Relaxed surfaces of Mg2PbO4 (P4122)

Miller indices refer to the conventional cell with roughly a = 6.2 Å, c = 8.8 Å. A slab's termination, or an adsorbate's site, needn't be the most stable one. Unless it was free, the lattice is the bulk crystal's, which may come from another functional.

A (211) slab (32 Mg, 64 O and 16 Pb atoms), relaxed in r2SCAN with the first 49 atoms held:
112
Lattice="10.8035 0 0 -3.6156 11.9361 0 0 0 24.7996" pbc="T T F"
O 3.703 1.831 10.392
O 1.896 7.975 10.378
O 7.122 7.955 10.41
O 1.009 10.838 10.437
O 6.355 10.751 10.446
O 2.696 4.927 10.554
Mg 1.802 1.352 10.749
Mg 0.001 7.322 10.734
Mg 5.407 0.735 10.951
Pb -0.812 3.898 11.01
Mg 2.778 9.862 11.012
Pb 4.417 3.69 11.137
Mg -2.789 9.662 11.135
Pb 3.599 6.856 11.201
Mg 9.013 0.274 11.408
Mg 7.198 6.228 11.403
O 6.274 2.618 11.62
O -1.019 8.706 11.742
O 4.438 8.753 11.669
O 3.495 11.675 11.673
O 0.908 2.816 11.846
O 5.303 5.614 11.823
O 0.077 5.652 11.819
O -1.88 11.533 11.779
Pb -0.005 10.497 12.275
Mg 1.802 4.682 12.525
O 4.54 0.474 12.932
O 9.105 3.633 13.035
O 7.297 9.425 13.05
O 1.869 9.585 12.972
O 3.528 3.613 13.067
O 2.761 6.41 13.103
O 8.218 6.497 13.094
O 9.906 0.585 13.211
Mg 7.21 2.98 13.391
Mg 5.396 8.946 13.406
Mg -1.802 8.33 13.608
Mg -0.816 5.521 13.67
Pb 2.782 11.492 13.667
Mg 4.42 5.32 13.792
Pb -2.792 11.285 13.795
Pb 0.005 2.514 13.858
Mg 3.604 1.887 14.061
Mg 1.803 7.869 14.065
O 0.844 4.412 14.326
O -0.099 7.334 14.33
O -0.935 10.212 14.277
O 6.19 4.364 14.4
O 5.33 7.192 14.437
Mg 2.043 1.605 7.503
O 2.113 6.42 7.624
O 1.747 10.082 7.634
O 3.536 0.509 7.695
O 2.816 3.269 7.835
O 7.383 6.19 7.787
O 8.957 0.331 7.855
O 8.341 3.317 7.897
O 6.461 9.181 7.886
Mg 3.435 11.499 8.198
Pb 2.588 8.255 8.312
Mg 9.012 5.149 8.422
Mg 5.603 5.775 8.402
Mg 4.393 2.139 8.465
Mg 9.803 2.13 8.477
Pb 8.143 8.013 8.522
Pb 6.99 11.137 8.487
Mg 0.123 10.775 8.621
Mg 1.851 4.732 8.676
O 0.744 1.133 8.838
O 6.136 1.129 9.035
O -0.063 4.048 8.985
O -0.93 6.949 8.996
O -1.858 10.066 8.965
O 5.354 3.943 9.1
O 4.5 7.164 9.198
O 3.775 9.861 9.212
Pb 7.214 2.895 9.583
Mg 5.423 8.929 9.866
O 8.121 4.813 10.339
O 9.085 1.981 10.401
O 1.707 1.259 14.444
O 7.299 1.307 14.452
O 4.52 10.407 14.487
Pb 7.243 6.154 14.973
Mg 9.007 0.321 15.225
O 8.15 8.001 15.6
O 9.083 5.259 15.674
O 1.837 11.178 15.731
O 9.972 2.034 15.795
O 4.608 2.156 15.813
O 3.668 5.077 15.819
O 7.141 11.225 15.789
O 2.738 8.208 15.914
Mg 1.73 4.563 16.123
Mg -0.109 10.607 16.098
Mg 5.511 3.96 16.233
Mg 6.411 1.261 16.271
Mg 0.921 1.057 16.392
Pb 4.448 6.969 16.397
Pb -0.563 7.18 16.417
Mg 8.836 3.484 16.498
Mg 7.151 9.397 16.498
Pb 3.618 10.079 16.458
O 7.066 2.975 16.929
O 6.138 5.837 16.891
O 7.873 0.009 16.953
O 2.545 0.085 17.045
O 1.696 2.809 17.014
O 5.303 8.854 17.092
O 0.746 5.848 17.198
O -0.603 9.065 17.178
Pb 3.464 1.871 17.675

A (103) slab (32 Mg, 64 O and 16 Pb atoms), relaxed in r2SCAN with the first 44 atoms held:
112
Lattice="6.2312 0 0 0 20.6721 0 0 0 25.061" pbc="T T F"
O 1.51 8.489 10.64
O 1.527 18.656 10.584
O 4.704 18.67 10.613
Mg 1.564 -0.001 10.87
Mg 4.668 10.345 10.865
Mg 0 7.182 11.139
Pb 3.116 7.187 11.137
Mg 4.817 1.884 11.2
Pb 1.409 12.22 11.2
Mg 0 17.258 11.262
Pb 3.116 17.253 11.264
Mg 1.564 3.769 11.53
Mg 4.668 14.094 11.535
O 1.527 5.784 11.817
O 4.704 5.77 11.787
O 1.51 15.951 11.76
O 3.263 0.51 11.867
O 6.212 0.565 11.942
O 2.968 10.79 11.894
O 0.019 10.814 11.983
O 4.722 16.042 11.954
Mg 1.414 9.403 12.53
Pb 4.823 19.739 12.53
O 4.722 2.763 13.107
O 0.019 7.992 13.078
O 6.212 18.241 13.119
O 2.968 8.015 13.167
O 1.527 13.021 13.244
O 3.263 18.295 13.194
O 1.51 2.855 13.301
O 4.704 13.035 13.273
Mg 4.668 4.711 13.526
Mg 1.564 15.036 13.531
Mg 0 1.547 13.799
Pb 3.116 1.552 13.797
Pb 1.409 6.585 13.861
Mg 0 11.623 13.922
Pb 3.116 11.618 13.924
Mg 4.817 16.921 13.861
Mg 4.668 8.46 14.196
Mg 1.564 18.806 14.191
O 4.704 0.135 14.448
O 1.51 10.316 14.421
O 1.527 0.149 14.477
Mg 1.422 20.418 7.591
O 4.763 13.868 7.808
O 2.895 19.212 7.814
O 6.216 19.193 7.785
O 1.505 3.736 7.94
O 0.726 7.776 7.872
O 3.418 8.888 7.902
O 4.757 3.63 7.989
O 1.57 13.825 8.053
Mg 1.512 5.909 8.264
Pb 3.069 2.488 8.546
Mg 4.935 7.796 8.509
Pb 3.181 12.617 8.503
Mg 4.684 15.604 8.527
Mg 6.197 12.681 8.567
Pb 1.449 17.832 8.552
Mg 0.04 2.488 8.666
Mg 1.747 9.236 8.813
Mg 4.581 19.694 8.828
O 1.455 1.03 8.969
O 4.638 1.037 9.03
O 1.469 11.266 9.141
O 4.715 11.367 9.128
O 3.273 6.17 9.172
O 0.09 16.398 9.249
O 2.98 16.392 9.172
O 6.127 6.203 9.329
Mg 1.494 14.924 9.831
Pb 4.766 4.735 9.894
O 0.015 13.656 10.43
O 3.249 3.227 10.549
O 6.184 3.21 10.507
O 4.755 8.408 10.467
O 3 13.633 10.509
O 2.982 5.17 14.487
O 4.734 10.407 14.539
O 3.253 15.564 14.468
O 6.198 15.591 14.525
O 0.031 5.145 14.574
Mg 1.46 3.734 15.218
Pb 4.788 14.133 15.218
O 0.135 2.319 15.756
O 2.978 2.406 15.792
O 6.161 12.605 15.842
O 4.702 17.855 15.827
O 1.511 7.391 15.934
O 3.265 12.668 15.884
O 1.493 17.882 15.909
O 4.697 7.35 16.035
Mg 4.6 19.819 16.248
Mg 1.581 9.433 16.272
Mg 4.779 11.116 16.447
Mg 0.045 16.561 16.377
Pb 3.043 16.587 16.426
Pb 3.165 5.904 16.533
Mg 6.191 5.918 16.451
Pb 1.423 0.751 16.593
Mg 4.709 2.811 16.639
Mg 1.563 13.416 16.562
O 1.513 4.806 17.009
O 4.7 15.352 17.002
O 4.766 4.696 17.146
O 3.282 9.959 17.121
O 1.502 15.276 17.054
O 6.16 9.924 17.204
O 3.122 20.57 17.293
O 5.933 20.665 17.383
Pb 4.69 8.631 18.026

A (103) slab (32 Mg, 64 O and 16 Pb atoms), relaxed in r2SCAN with the first 44 atoms held:
112
Lattice="6.2312 0 0 0 20.6721 0 0 0 25.061" pbc="T T F"
O 1.51 8.489 10.64
O 1.527 18.656 10.584
O 4.704 18.67 10.613
Mg 1.564 -0.001 10.87
Mg 4.668 10.345 10.865
Mg 0 7.182 11.139
Pb 3.116 7.187 11.137
Mg 4.817 1.884 11.2
Pb 1.409 12.22 11.2
Mg 0 17.258 11.262
Pb 3.116 17.253 11.264
Mg 1.564 3.769 11.53
Mg 4.668 14.094 11.535
O 1.527 5.784 11.817
O 4.704 5.77 11.787
O 1.51 15.951 11.76
O 3.263 0.51 11.867
O 6.212 0.565 11.942
O 2.968 10.79 11.894
O 0.019 10.814 11.983
O 4.722 16.042 11.954
Mg 1.414 9.403 12.53
Pb 4.823 19.739 12.53
O 4.722 2.763 13.107
O 0.019 7.992 13.078
O 6.212 18.241 13.119
O 2.968 8.015 13.167
O 1.527 13.021 13.244
O 3.263 18.295 13.194
O 1.51 2.855 13.301
O 4.704 13.035 13.273
Mg 4.668 4.711 13.526
Mg 1.564 15.036 13.531
Mg 0 1.547 13.799
Pb 3.116 1.552 13.797
Pb 1.409 6.585 13.861
Mg 0 11.623 13.922
Pb 3.116 11.618 13.924
Mg 4.817 16.921 13.861
Mg 4.668 8.46 14.196
Mg 1.564 18.806 14.191
O 4.704 0.135 14.448
O 1.51 10.316 14.421
O 1.527 0.149 14.477
Mg 1.422 20.42 7.59
O 4.764 13.872 7.809
O 2.894 19.211 7.813
O 6.215 19.193 7.785
O 1.502 3.733 7.935
O 0.723 7.795 7.856
O 3.435 8.884 7.92
O 4.756 3.63 7.99
O 1.571 13.828 8.056
Mg 1.504 5.927 8.263
Pb 3.067 2.49 8.544
Mg 4.96 7.797 8.51
Pb 3.183 12.622 8.506
Mg 4.683 15.61 8.523
Mg 6.199 12.685 8.568
Pb 1.448 17.834 8.552
Mg 0.04 2.488 8.667
Mg 1.75 9.234 8.807
Mg 4.58 19.696 8.828
O 1.454 1.028 8.97
O 4.636 1.037 9.026
O 1.473 11.268 9.141
O 4.718 11.376 9.135
O 3.265 6.165 9.178
O 2.979 16.393 9.174
O 6.125 6.2 9.336
O 0.09 16.399 9.25
Mg 1.494 14.925 9.831
Pb 4.765 4.734 9.894
O 0.017 13.657 10.433
O 3.247 3.225 10.548
O 6.184 3.209 10.508
O 4.756 8.41 10.471
O 2.999 13.635 10.513
O 2.985 5.151 14.481
O 4.735 10.406 14.542
O 3.25 15.58 14.477
O 6.192 15.595 14.533
O 0.044 5.142 14.558
Mg 1.511 3.744 15.181
Pb 4.779 14.137 15.222
O 0.166 2.391 15.652
O 2.993 2.33 15.829
O 6.157 12.61 15.848
O 1.542 7.35 15.943
O 3.261 12.668 15.887
O 1.461 17.872 15.898
O 4.682 17.92 15.895
O 4.719 7.298 16.054
Mg 1.593 9.395 16.258
Mg 4.444 19.923 16.292
Mg 4.789 11.11 16.446
Mg 0.03 16.565 16.386
Pb 3.034 16.613 16.437
Pb 3.201 5.818 16.543
Mg 6.203 5.838 16.453
Pb 1.315 0.815 16.58
Mg 1.56 13.43 16.559
Mg 4.774 2.568 16.738
O 1.529 4.75 17.009
O 4.691 15.364 17.001
O 4.788 4.575 17.12
O 3.295 9.933 17.105
O 1.502 15.289 17.065
O 6.171 9.902 17.185
O 5.558 0.579 17.283
O 2.803 20.346 17.304
Pb 4.705 8.6 18
